Relaxed structures: I-42d AgAlSe2(101) on P-1 In4Sn3O12(001)

3 cells of AgAlSe2(101) on 3 of In4Sn3O12(001), with [010] along [100]; the film is strained by +3.4% and −0.3% in the plane and −1.7% along its normal. The learned potential PET-MAD placed the film on the substrate, for up to three pairs of terminations. DFT then relaxed up to 6 Å on each side of the interface, with the rest of the substrate held and the rest of the film rigid, and the same atoms of each slab alone.

The interface (24 Ag, 24 Al, 48 In, 144 O, 48 Se and 36 Sn atoms), relaxed in r2SCAN+rVV10:
324
Lattice="6.1776 0 0 -3.0329 18.5506 0 0 0 57.6" pbc="T T F"
O 4.447 5.146 6.83
O 3.436 11.33 6.83
O 2.425 17.513 6.83
O 1.806 0.513 7.085
O 0.795 6.696 7.085
O -0.216 12.88 7.085
In 2.718 5.996 7.218
In 1.707 12.18 7.218
In 0.696 18.363 7.218
O 3.906 2.102 7.631
O 2.895 8.286 7.631
O 1.884 14.469 7.631
Sn 1.921 2.302 8.006
Sn 0.91 8.485 8.006
Sn -0.101 14.669 8.006
O 1.469 4.237 8.156
O 0.458 10.421 8.156
O -0.553 16.604 8.156
In -0.516 5.463 8.447
In -1.526 11.647 8.447
In -2.537 17.83 8.447
O 0.368 1.51 9.026
O -0.643 7.693 9.026
O -1.654 13.877 9.026
O 3.297 6.157 9.3
O 2.286 12.341 9.3
O 1.275 18.524 9.3
Sn 4.653 1.959 9.545
Sn 3.642 8.143 9.545
Sn 2.631 14.326 9.545
O 4.99 3.924 9.899
O 3.979 10.108 9.899
O 2.968 16.291 9.899
O 2.67 2.463 10.006
O 1.659 8.646 10.006
O 0.648 14.83 10.006
In 2.342 4.613 10.3
In 1.331 10.797 10.3
In 0.32 16.98 10.3
O 0.511 5.729 10.516
O -0.5 11.912 10.516
O -1.511 18.096 10.516
In 1.315 1.469 11.368
In 0.303 7.653 11.368
In -0.707 13.836 11.368
O 5.338 1.749 11.478
O 4.327 7.933 11.478
O 3.316 14.116 11.478
Sn -0.62 4.428 11.839
Sn -1.631 10.612 11.839
Sn -2.642 16.795 11.839
O 1.222 3.585 12.005
O 3.561 5.096 11.959
O 0.211 9.768 12.005
O 2.55 11.28 11.959
O -0.8 15.952 12.005
O 1.539 17.463 11.959
O 0.525 0.026 13.003
O 2.863 1.538 12.957
O -0.486 6.21 13.003
O 1.852 7.721 12.957
O -1.497 12.393 13.003
O 0.841 13.905 12.957
Sn 4.695 0.689 13.105
Sn 3.684 6.873 13.105
Sn 2.673 13.056 13.105
O 4.925 3.447 13.551
In 2.752 3.617 13.614
O 3.914 9.631 13.551
In 1.741 9.801 13.614
O 2.903 15.814 13.551
In 0.73 15.984 13.614
O 2.529 5.559 14.385
O 1.518 11.742 14.385
O 0.507 17.926 14.385
In 1.679 0.572 14.697
In 0.668 6.755 14.697
In -0.343 12.938 14.697
O 5.306 1.214 15.031
O 1.407 2.712 14.962
O 4.295 7.397 15.031
O 0.396 8.895 14.962
O 3.284 13.581 15.031
O -0.615 15.079 14.962
Sn -0.502 3.192 15.471
Sn -1.514 9.376 15.471
Sn -2.524 15.559 15.471
O -0.277 5.202 15.85
O -1.288 11.385 15.85
O -2.299 17.569 15.85
O 3.74 3.563 16.096
O 2.729 9.746 16.096
O 1.718 15.93 16.096
In 3.545 5.768 16.285
In 2.534 11.951 16.285
In 1.523 18.135 16.285
O 2.712 0.825 16.604
O 1.701 7.008 16.604
O 0.691 13.192 16.604
Sn 2.403 2.673 17.41
O 0.315 2.927 17.357
Sn 1.392 8.856 17.41
O -0.696 9.111 17.357
Sn 0.381 15.04 17.41
O -1.707 15.294 17.357
In 0.419 5.586 17.892
In -0.592 11.77 17.892
In -1.603 17.953 17.892
O 5.528 0.025 18.074
O 2.308 4.69 18.07
O 4.517 6.209 18.074
O 1.297 10.873 18.07
O 3.506 12.392 18.074
O 0.286 17.057 18.07
O 1.651 1.329 18.967
O 3.86 2.848 18.971
O 0.64 7.512 18.967
O 2.849 9.031 18.971
O -0.371 13.696 18.967
O 1.838 15.215 18.971
In 5.749 1.951 19.148
In 4.738 8.135 19.148
In 3.727 14.318 19.148
Sn 3.765 4.865 19.63
Sn 2.754 11.048 19.63
Sn 1.743 17.232 19.63
O -0.325 4.611 19.683
O -1.336 10.794 19.683
O -2.347 16.977 19.683
O 4.466 0.529 20.436
O 3.455 6.713 20.436
O 2.444 12.896 20.436
In 2.623 1.77 20.756
In 1.612 7.953 20.756
In 0.601 14.136 20.756
O 2.428 3.975 20.945
O 1.417 10.158 20.945
O 0.406 16.342 20.945
O 0.267 2.336 21.191
O -0.744 8.519 21.191
O -1.755 14.703 21.191
Sn 0.493 4.346 21.569
Sn -0.518 10.529 21.569
Sn -1.529 16.712 21.569
O 1.873 0.14 22.01
O 0.862 6.324 22.01
O -0.149 12.507 22.01
O 4.761 4.826 22.079
O 3.75 11.009 22.079
O 2.739 17.193 22.079
In 5.5 0.782 22.344
In 4.489 6.966 22.344
In 3.478 13.149 22.344
O 3.639 1.979 22.656
O 2.628 8.162 22.656
O 1.617 14.346 22.656
In 3.416 3.92 23.426
In 2.405 10.104 23.426
In 1.394 16.287 23.426
O 1.243 4.09 23.49
O 0.232 10.274 23.49
O -0.779 16.457 23.49
Sn 2.484 0.665 23.936
Sn 1.473 6.848 23.936
Sn 0.462 13.032 23.936
O 0.477 1.328 24.038
O -0.534 7.511 24.038
O -1.545 13.695 24.038
O 3.305 6 24.083
O 2.294 12.183 24.083
O 1.283 18.367 24.083
O 4.928 3.942 25.046
O 1.602 8.626 25.043
O 3.95 10.129 25.023
O 2.596 2.445 25.083
O 0.594 14.835 25.108
O 2.935 16.312 25.067
Sn 0.591 3.099 25.166
Sn -0.402 9.288 25.152
Sn -1.397 15.469 25.224
O 0.791 5.85 25.6
O -0.121 12.018 25.59
O -1.207 18.226 25.649
In 4.801 6.026 25.673
In 3.893 12.233 25.683
In 2.792 18.394 25.679
O 5.63 1.774 26.469
O 4.605 7.96 26.467
O 3.692 14.157 26.535
In 2.771 9.157 26.719
In 3.784 2.944 26.765
In 1.824 15.335 26.787
O 2.56 11.276 27.007
O 1.12 3.676 27.093
O 3.482 5.086 27.093
O 0.209 9.802 27.069
O 1.472 17.504 27.105
O -0.841 16.034 27.201
Sn 1.507 5.625 27.503
Sn 0.662 11.749 27.51
Sn -0.496 18.007 27.578
O 1.692 7.649 27.74
O 0.782 13.784 27.844
O 2.697 1.496 27.871
O -1.25 12.041 28.011
O -0.42 5.992 28.238
In -0.509 8.21 28.314
O -2.42 18.407 28.311
In 0.475 2.069 28.367
In -1.351 14.383 28.513
O 4.717 3.166 28.737
O 3.657 9.338 28.757
O 2.703 15.614 28.756
Sn 4.272 5.123 29.325
Sn 3.582 11.31 29.308
O 2.294 5.656 29.356
O 1.552 11.607 29.402
Sn 2.273 17.515 29.365
O 0.317 17.989 29.442
In 2.414 7.796 29.822
In 1.728 13.832 29.809
O 3.694 13.261 29.891
In 3.406 1.652 29.991
O 0.516 8.422 30.132
O 1.367 2.297 30.213
O 4.336 7.147 30.239
O -0.102 14.761 30.319
O 5.332 0.861 30.461
Al -0.704 8 31.324
Al 0.411 1.575 31.499
Se 3.363 3.983 31.477
Se -1.41 10.37 31.647
Se 2.173 16.433 31.775
Al 0.257 14.897 32.013
Se 2.094 0.084 32.382
Se 1.685 12.971 32.523
Se 0.045 6.264 32.722
Se 2.105 9.134 33.028
Al 0.553 10.925 33.017
Al 4.689 4.579 33.307
Al -2.325 17.011 33.371
Se -0.297 2.551 33.64
Se -1.024 15.122 33.931
Ag 3.756 1.066 34.221
Ag 3.723 12.844 34.28
Ag 1.344 7.364 34.798
Se 2.913 5.129 34.922
Se -0.58 11.16 35.127
Se 2.49 17.648 35.176
Ag 3.529 9.276 35.343
Ag 0.935 15.619 35.742
Ag 1.06 3.407 35.828
Se 2.377 1.211 36.517
Se -0.693 7.394 36.517
Se 2.415 13.578 36.517
Al 3.944 5.609 36.992
Al 0.874 11.792 36.992
Al -2.197 17.976 36.992
Se 5.229 3.687 37.621
Se 2.159 9.871 37.621
Se -0.911 16.055 37.621
Al 3.931 1.775 38.257
Al 0.861 7.958 38.257
Al -2.209 14.142 38.257
Se 2.389 6.165 38.733
Se -0.681 12.348 38.733
Se 2.426 18.532 38.733
Ag 0.856 4.139 39.533
Ag 3.963 10.323 39.533
Ag 0.893 16.506 39.533
Se 2.62 2.256 40.199
Se -0.45 8.44 40.199
Se 2.657 14.623 40.199
Ag 0.846 0.374 40.853
Ag 3.953 6.557 40.853
Ag 0.883 12.741 40.853
Se -0.702 4.526 41.664
Se 2.406 10.71 41.664
Se -0.664 16.893 41.664
Al 3.935 2.74 42.138
Al 0.865 8.924 42.138
Al -2.205 15.107 42.138
Se 5.221 0.819 42.768
Se 2.151 7.003 42.768
Se -0.92 13.186 42.768
Al 0.852 5.09 43.404
Al 3.96 11.274 43.404
Al 0.889 17.457 43.404
Se 2.38 3.297 43.88
Se -0.69 9.48 43.88
Se 2.418 15.664 43.88
Ag 0.847 1.271 44.68
Ag 3.954 7.455 44.68
Ag 0.884 13.638 44.68
Se -0.459 5.571 45.346
Se 2.648 11.755 45.346
Se -0.422 17.938 45.346
Ag 3.944 3.689 46
Ag 0.874 9.872 46
Ag -2.196 16.056 46
Se 5.473 1.672 46.798
Se 2.403 7.856 46.798
Se -0.667 14.039 46.798
Al 0.85 6.092 47.28
Al 3.957 12.276 47.28
Al 0.887 18.459 47.28
Se 2.11 4.142 47.903
Se -0.96 10.325 47.903
Se 2.147 16.509 47.903
Al 0.752 2.275 48.647
Al 3.86 8.459 48.647
Al 0.79 14.642 48.647
Se 2.24 0.355 48.956
Se -0.83 6.538 48.956
Se 2.277 12.722 48.956
Ag 4.282 4.103 49.331
Ag 1.211 10.286 49.331
Ag -1.859 16.47 49.331
Ag 4.144 1.366 50.178
Ag 1.074 7.549 50.178
Ag -1.996 13.733 50.178
Se -0.134 2.814 50.75
Se 2.974 8.997 50.75
Se -0.097 15.181 50.75

The strained slab of I-42d AgAlSe2(101) alone (24 Ag, 24 Al and 48 Se atoms), relaxed in r2SCAN+rVV10:
96
Lattice="6.1776 0 0 -3.0329 18.5506 0 0 0 33.6" pbc="T T F"
Se 2.321 4.067 7.146
Se -0.749 10.251 7.146
Se 2.358 16.435 7.145
Se 2.179 0.251 7.981
Se -0.892 6.435 7.982
Se 2.216 12.619 7.981
Al 1.229 2.376 8.258
Al 4.336 8.56 8.257
Al 1.266 14.744 8.257
Al 3.918 4.643 8.774
Al 0.848 10.827 8.773
Al -2.222 17.011 8.773
Se 5.331 2.696 9.303
Se 2.261 8.88 9.303
Se -0.809 15.063 9.303
Ag 3.8 0.574 10.034
Ag 0.73 6.758 10.034
Ag 3.838 12.941 10.034
Se 2.653 5.075 10.771
Se -0.418 11.259 10.771
Se 2.69 17.442 10.771
Ag 0.815 3.189 11.302
Ag 3.923 9.373 11.301
Ag 0.853 15.556 11.302
Se 2.394 1.192 12.218
Se -0.677 7.376 12.218
Se 2.431 13.559 12.218
Al 3.96 5.59 12.692
Al 0.89 11.774 12.692
Al -2.18 17.957 12.692
Se 5.246 3.669 13.322
Se 2.175 9.852 13.322
Se -0.895 16.036 13.322
Al 3.947 1.756 13.958
Al 0.877 7.94 13.958
Al -2.193 14.123 13.958
Se 2.405 6.146 14.433
Se -0.665 12.33 14.433
Se 2.443 18.514 14.433
Ag 0.872 4.121 15.234
Ag 3.979 10.304 15.234
Ag 0.909 16.488 15.234
Se 2.636 2.238 15.899
Se -0.434 8.421 15.899
Se 2.673 14.605 15.899
Ag 0.862 0.355 16.554
Ag 3.969 6.539 16.554
Ag 0.899 12.722 16.554
Se -0.685 4.508 17.364
Se 2.422 10.691 17.364
Se -0.648 16.875 17.364
Al 3.951 2.722 17.839
Al 0.881 8.905 17.839
Al -2.189 15.089 17.839
Se 5.237 0.801 18.469
Se 2.167 6.984 18.469
Se -0.903 13.168 18.469
Al 0.868 5.071 19.105
Al 3.976 11.255 19.105
Al 0.906 17.439 19.105
Se 2.397 3.278 19.58
Se -0.673 9.462 19.58
Se 2.434 15.645 19.58
Ag 0.863 1.253 20.381
Ag 3.971 7.436 20.381
Ag 0.9 13.62 20.381
Se -0.443 5.553 21.046
Se 2.665 11.736 21.046
Se -0.406 17.92 21.046
Ag 3.961 3.67 21.7
Ag 0.891 9.854 21.7
Ag -2.18 16.037 21.7
Se 5.489 1.654 22.499
Se 2.419 7.837 22.499
Se -0.651 14.021 22.499
Al 0.866 6.074 22.98
Al 3.973 12.257 22.98
Al 0.903 18.441 22.98
Se 2.126 4.123 23.604
Se -0.944 10.307 23.604
Se 2.164 16.49 23.604
Al 0.769 2.256 24.348
Al 3.876 8.44 24.348
Al 0.806 14.624 24.348
Se 2.256 0.336 24.657
Se -0.814 6.52 24.657
Se 2.294 12.703 24.657
Ag 4.298 4.084 25.032
Ag 1.228 10.268 25.032
Ag -1.843 16.451 25.032
Ag 4.161 1.347 25.879
Ag 1.091 7.531 25.879
Ag -1.98 13.714 25.879
Se -0.118 2.795 26.451
Se 2.99 8.979 26.451
Se -0.08 15.162 26.451

The interface (24 Ag, 24 Al, 48 In, 144 O, 48 Se and 36 Sn atoms), relaxed in r2SCAN+rVV10:
324
Lattice="6.1776 0 0 -3.0329 18.5506 0 0 0 57.6" pbc="T T F"
O 0.221 0.258 6.759
O -0.79 6.441 6.759
O -1.801 12.625 6.759
O 2.888 1.635 6.89
O 1.877 7.819 6.89
O 0.866 14.002 6.89
Sn 4.743 1.059 7.294
Sn 3.732 7.242 7.294
Sn 2.721 13.426 7.294
O 5.003 3.173 7.49
O 3.992 9.357 7.49
O 2.981 15.54 7.49
In 2.939 3.551 7.798
In 1.928 9.735 7.798
In 0.917 15.918 7.798
O 2.593 5.561 8.1
O 1.582 11.745 8.1
O 0.571 17.928 8.1
In 1.584 0.534 8.334
In 0.573 6.718 8.334
In -0.438 12.902 8.334
O 1.408 2.676 8.892
O 0.397 8.859 8.892
O -0.614 15.043 8.892
O 5.301 1.22 9.262
O 4.29 7.404 9.262
O 3.279 13.587 9.262
Sn -0.455 3.22 9.423
Sn -1.466 9.403 9.423
Sn -2.477 15.587 9.423
O -0.201 5.202 9.66
O -1.212 11.386 9.66
O -2.223 17.569 9.66
O 3.719 3.621 9.981
O 2.708 9.805 9.981
O 1.697 15.988 9.981
In 3.414 5.779 10.24
In 2.403 11.963 10.24
In 1.392 18.146 10.24
O 2.637 0.814 10.429
O 1.626 6.997 10.429
O 0.615 13.181 10.429
Sn 2.393 2.646 11.3
O 0.324 3.021 11.312
Sn 1.382 8.829 11.3
O -0.687 9.204 11.312
Sn 0.371 15.013 11.3
O -1.698 15.388 11.312
In 0.395 5.579 11.741
In -0.616 11.762 11.741
In -1.627 17.946 11.741
O 5.528 0.025 11.958
O 2.308 4.69 11.954
O 4.517 6.209 11.958
O 1.297 10.873 11.954
O 3.506 12.392 11.958
O 0.286 17.057 11.954
O 1.651 1.329 12.851
O 3.86 2.848 12.855
O 0.64 7.512 12.851
O 2.849 9.031 12.855
O -0.371 13.696 12.851
O 1.838 15.215 12.855
In 5.749 1.951 13.032
In 4.738 8.135 13.032
In 3.727 14.318 13.032
Sn 3.765 4.865 13.514
Sn 2.754 11.048 13.514
Sn 1.743 17.232 13.514
O -0.325 4.611 13.568
O -1.336 10.794 13.568
O -2.347 16.977 13.568
O 4.466 0.529 14.32
O 3.455 6.713 14.32
O 2.444 12.896 14.32
In 2.623 1.77 14.64
In 1.612 7.953 14.64
In 0.601 14.136 14.64
O 2.428 3.975 14.829
O 1.417 10.158 14.829
O 0.406 16.342 14.829
O 0.267 2.336 15.075
O -0.744 8.519 15.075
O -1.755 14.703 15.075
Sn 0.493 4.346 15.453
Sn -0.518 10.529 15.453
Sn -1.529 16.712 15.453
O 1.873 0.14 15.894
O 0.862 6.324 15.894
O -0.149 12.507 15.894
O 4.761 4.826 15.963
O 3.75 11.009 15.963
O 2.739 17.193 15.963
In 5.5 0.782 16.228
In 4.489 6.966 16.228
In 3.478 13.149 16.228
O 3.639 1.979 16.54
O 2.628 8.162 16.54
O 1.617 14.346 16.54
In 3.416 3.92 17.31
In 2.405 10.104 17.31
In 1.394 16.287 17.31
O 1.243 4.09 17.374
O 0.232 10.274 17.374
O -0.779 16.457 17.374
Sn 2.484 0.665 17.82
Sn 1.473 6.848 17.82
Sn 0.462 13.032 17.82
O 0.477 1.328 17.922
O -0.534 7.511 17.922
O -1.545 13.695 17.922
O 3.305 6 17.968
O 2.294 12.183 17.968
O 1.283 18.367 17.968
O 4.946 3.953 18.919
O 3.935 10.136 18.919
O 2.924 16.32 18.919
O 2.607 2.441 18.965
O 1.596 8.625 18.965
O 0.585 14.808 18.965
Sn 0.6 3.104 19.067
Sn -0.411 9.287 19.067
Sn -1.422 15.471 19.067
O 0.83 5.862 19.513
O -0.181 12.046 19.513
O -1.192 18.229 19.513
In 4.834 6.032 19.577
In 3.823 12.216 19.577
In 2.812 18.399 19.577
O 5.623 1.79 20.347
O 4.612 7.973 20.347
O 3.601 14.157 20.347
In 3.762 2.986 20.659
In 2.751 9.17 20.659
In 1.74 15.353 20.659
O 3.49 5.126 20.924
O 2.479 11.31 20.924
O 1.468 17.493 20.924
O 1.211 3.628 20.993
O 0.2 9.812 20.993
O -0.811 15.995 20.993
Sn 1.58 5.607 21.433
Sn 0.569 11.79 21.433
Sn -0.442 17.974 21.433
O 2.817 1.433 21.812
O 1.806 7.616 21.812
O 0.795 13.8 21.812
O -0.355 5.978 22.058
O -1.366 12.161 22.058
O -2.377 18.345 22.058
In 0.461 1.999 22.247
In -0.55 8.183 22.247
In -1.561 14.366 22.247
O 4.795 3.239 22.566
O 3.784 9.423 22.566
O 2.773 15.607 22.566
O 2.398 5.342 23.319
O 1.387 11.525 23.319
O 0.376 17.709 23.319
Sn 4.486 5.087 23.373
Sn 3.475 11.271 23.373
Sn 2.464 17.454 23.373
In 3.513 1.818 23.855
In 2.502 8.001 23.855
In 1.491 14.185 23.855
O 5.402 0.921 24.032
O 1.433 2.44 24.036
O 4.391 7.104 24.032
O 0.422 8.623 24.036
O 3.38 13.288 24.032
O -0.589 14.807 24.036
O 3.747 3.758 24.919
O -0.208 5.235 24.922
O 2.707 9.938 24.947
O -1.259 11.415 24.947
O 1.728 16.119 24.924
O -2.213 17.6 24.88
In 1.697 4.366 25.124
In 0.662 10.577 25.145
In -0.319 16.735 25.143
Sn 0.715 1.081 25.532
O 2.776 0.817 25.649
O 1.749 6.98 25.632
Sn -0.319 7.295 25.561
O 0.692 13.135 25.62
Sn -1.373 13.482 25.592
O 0.522 2.903 26.464
O -0.567 9.113 26.486
O -1.566 15.317 26.467
In 4.859 4.197 26.625
In 3.791 10.394 26.681
In 2.814 16.567 26.671
O 5.587 0.143 26.794
O 4.559 6.375 26.869
O 3.466 12.545 26.902
O 2.388 4.778 27.206
O 0.277 17.164 27.22
O 1.241 10.98 27.267
Sn 3.702 0.548 27.504
Sn 2.613 6.762 27.495
Sn 1.472 12.987 27.504
O 3.961 2.567 27.683
O 2.845 8.801 27.745
O 1.84 14.998 27.67
O 0.73 7.176 28.136
O -0.434 13.405 28.142
O 1.839 1.008 28.225
In 1.719 3.143 28.32
In 0.572 9.336 28.386
In -0.529 15.575 28.458
O -0.449 4.316 28.602
O -1.62 10.53 28.773
O -2.516 16.665 28.768
In -1.934 12.52 29.334
O 4.85 0.72 29.365
In -0.663 6.261 29.378
O 3.483 6.845 29.389
O 2.218 13.117 29.378
In 0.652 0.035 29.649
Sn 4.868 2.726 29.575
Sn 3.643 8.89 29.681
Sn 2.428 15.204 29.695
O 3.071 3.324 30.105
O -0.608 8.505 30.111
O 0.676 15.911 30.092
O 0.588 2.588 30.258
O 1.801 9.252 30.266
O -1.84 14.522 30.264
Al 1.994 2.657 31.373
Se 2.476 0.225 31.486
Al 0.702 8.48 31.49
Se -0.007 5.989 31.83
Se 3.355 12.087 31.985
Al -1.845 14.306 32.052
Se 2.916 16.205 32.481
Se -0.185 10.194 32.816
Se 2.719 7.822 33.123
Se 5.517 1.436 33.246
Se 2.775 3.821 33.233
Al 4.066 5.838 33.157
Al 1.273 11.984 33.212
Al -2.127 18.253 33.247
Se -0.068 13.986 33.566
Ag 1.14 16.18 34.514
Ag 3.963 9.586 34.589
Ag 0.5 3.299 34.689
Se -0.7 17.918 35.132
Se -0.734 5.604 35.156
Se 2.505 11.699 35.248
Ag 1.363 7.478 35.48
Ag 4.362 1.359 35.59
Ag -1.805 13.603 35.616
Se 2.607 3.156 36.579
Se -0.463 9.339 36.579
Se 2.645 15.523 36.579
Al 4.148 4.942 37.054
Al 1.078 11.125 37.054
Al -1.992 17.309 37.054
Se 5.933 0.679 37.684
Se 2.863 6.863 37.684
Se -0.207 13.046 37.684
Al 1.054 2.592 38.32
Al 4.161 8.775 38.32
Al 1.091 14.959 38.32
Se -0.474 4.385 38.795
Se 2.633 10.569 38.795
Se -0.437 16.752 38.795
Ag 4.129 0.227 39.595
Ag 1.059 6.411 39.595
Ag -2.011 12.594 39.595
Se 2.365 2.111 40.261
Se -0.705 8.294 40.261
Se 2.402 14.477 40.261
Ag 4.139 3.993 40.915
Ag 1.069 10.177 40.915
Ag -2.001 16.36 40.915
Se 2.616 6.024 41.726
Se -0.454 12.208 41.726
Se 2.653 18.391 41.726
Al 1.05 1.627 42.201
Al 4.157 7.81 42.201
Al 1.087 13.993 42.201
Se -0.236 3.547 42.831
Se 2.872 9.731 42.831
Se -0.199 15.914 42.831
Al 1.062 5.46 43.467
Al 4.17 11.644 43.467
Al 1.1 17.827 43.467
Se 2.604 1.07 43.942
Se -0.466 7.253 43.942
Se 2.642 13.437 43.942
Ag 4.138 3.095 44.742
Ag 1.068 9.279 44.742
Ag -2.002 15.462 44.742
Se 2.374 4.979 45.408
Se -0.696 11.162 45.408
Se 2.411 17.346 45.408
Ag 1.04 0.678 46.062
Ag 4.148 6.861 46.062
Ag 1.078 13.045 46.062
Se 5.689 2.694 46.86
Se 2.619 8.878 46.86
Se -0.451 15.061 46.86
Al 1.065 4.458 47.342
Al 4.173 10.641 47.342
Al 1.102 16.825 47.342
Se 2.875 0.225 47.965
Se -0.196 6.409 47.965
Se 2.912 12.592 47.965
Al 4.232 2.092 48.709
Al 1.162 8.275 48.709
Al -1.908 14.459 48.709
Se 2.745 4.012 49.019
Se -0.326 10.195 49.019
Se 2.782 16.379 49.019
Ag 0.703 0.264 49.393
Ag 3.811 6.447 49.393
Ag 0.74 12.631 49.393
Ag 0.84 3.001 50.24
Ag 3.948 9.184 50.24
Ag 0.878 15.368 50.24
Se 5.119 1.553 50.813
Se 2.049 7.736 50.813
Se -1.022 13.92 50.813
